Relaxed structures from a DFT study of SiMe3(NMe2) adsorbed on β-Si3N4(0001) with 6.0 OH and 6.0 NH per nm²

They can include metastable forms and reference structures, such as a clean host or a free molecule. Learned potentials proposed many of the starting structures, and made any amorphous part.

A slab (H36N60O9Si45), relaxed in r2SCAN+rVV10 with the first 60 atoms held:
150
Lattice="13.1581 0 0 -6.5791 11.3953 0 0 0 25" pbc="T T F"
H 10.907 0.976 5
H 6.859 1.361 5
H 1.971 1.461 5
H 4.328 4.775 5
H 0.28 5.159 5
H 8.55 5.26 5
H -2.251 8.573 5
H 6.859 8.957 5
H 1.971 9.058 5
H 4.546 1.866 5.36
H -0.657 2.727 5.36
H 9.268 3.005 5.359
H -2.033 5.664 5.36
H 5.922 6.525 5.36
H 2.689 6.803 5.359
H 4.546 9.463 5.36
H -0.657 10.323 5.36
H -3.89 10.602 5.359
N 8.772 0 6.197
Si 10.487 0.212 6.197
Si 7.731 1.379 6.197
Si 1.52 2.207 6.197
N -0.203 2.392 6.197
N 4.609 2.426 6.197
N 8.752 2.779 6.197
N 2.193 3.798 6.197
Si 3.908 4.011 6.197
Si 1.152 5.177 6.197
Si 8.099 6.006 6.197
N -1.97 6.225 6.197
N 6.376 6.191 6.197
N 2.173 6.577 6.197
N -4.386 7.597 6.197
Si -2.672 7.809 6.197
Si 7.731 8.975 6.197
Si 1.52 9.804 6.197
N -0.203 9.989 6.197
N 4.609 10.023 6.197
N -4.406 10.375 6.197
N 4.386 0 7.649
N 10.985 1.02 7.649
N 1.97 1.372 7.649
N 6.782 1.406 7.649
Si 5.059 1.591 7.649
Si -1.152 2.42 7.649
Si 9.251 3.586 7.649
N -2.193 3.799 7.649
N 4.406 4.818 7.649
N 0.203 5.205 7.649
N 8.549 5.171 7.649
Si -1.52 5.389 7.649
Si 5.427 6.218 7.649
Si 2.672 7.384 7.649
N 4.386 7.597 7.649
N -2.173 8.617 7.649
N 1.97 8.969 7.649
N 6.782 9.003 7.649
Si 5.059 9.188 7.649
Si -1.152 10.017 7.649
Si -3.908 11.183 7.649
N 8.771 0 9.12
Si 10.491 0.198 9.097
Si 7.742 1.393 9.098
Si 1.507 2.208 9.096
N -0.218 2.395 9.097
N 4.616 2.409 9.101
N 8.768 2.792 9.102
N 2.196 3.797 9.121
Si 3.917 3.997 9.098
Si 1.161 5.184 9.099
Si 8.085 6.007 9.101
N -1.962 6.212 9.101
N 6.358 6.195 9.099
N 2.183 6.588 9.101
N 8.769 7.596 9.116
Si -2.67 7.8 9.098
Si 7.739 8.987 9.098
Si 1.503 9.806 9.098
N -0.222 9.994 9.1
N 4.611 10.004 9.099
N -4.396 10.39 9.099
N 10.996 0.993 10.548
N 1.948 1.376 10.547
N 6.803 1.429 10.55
N 4.42 4.794 10.549
N -2.192 8.615 10.54
N 1.942 8.972 10.549
N 6.797 9.028 10.548
Si 5.084 1.587 10.563
Si -1.166 2.404 10.557
Si 9.249 3.609 10.567
N 0.222 5.204 10.557
N 8.525 5.176 10.552
Si -1.503 5.394 10.568
Si 5.421 6.205 10.565
Si 2.664 7.403 10.563
Si 5.077 9.183 10.563
Si -1.169 10.002 10.562
Si -3.912 11.199 10.563
N 4.387 0.004 10.664
N -2.187 3.798 10.659
N 4.384 7.595 10.665
N -1.988 6.285 11.931
Si 10.469 0.222 12.014
Si 7.735 1.361 12.017
Si 1.542 2.214 12.009
N -0.162 2.414 11.961
N 4.578 2.444 11.972
N 8.76 2.733 11.968
Si 3.904 4.019 12.013
Si 1.156 5.152 12.005
Si 8.132 6.016 12.027
N 6.42 6.22 11.966
N 2.178 6.528 11.974
Si -2.689 7.825 12.012
Si 7.728 8.959 12.017
Si 1.533 9.815 12.015
N -0.168 10.015 11.963
N 4.564 10.04 11.968
N -4.407 10.34 11.974
N 8.773 -0.001 12.146
N 2.205 3.795 12.149
N -4.389 7.606 12.141
H 4.115 1.823 12.635
H 9.519 2.664 12.645
H -0.489 3.122 12.615
H 2.961 6.429 12.621
H 6.116 6.932 12.629
H 4.099 9.419 12.631
H -3.633 10.237 12.631
H -0.485 10.71 12.639
H -1.973 5.758 12.796
H 1.872 0.441 13.246
H 11.857 1.382 13.236
H 5.266 5.211 13.245
H 1.856 8.031 13.229
H 6.019 9.563 13.244
O 10.937 1.085 13.319
O 6.758 1.323 13.325
O 2.055 1.393 13.324
H 6.036 1.967 13.256
H 8.411 4.247 13.283
O 4.351 4.891 13.32
O 0.135 5.112 13.302
O 8.606 5.194 13.348
O -2.248 8.692 13.325
O 6.745 8.924 13.32
H -1.316 8.954 13.289
O 2.053 8.978 13.317
H 0.557 4.832 14.12
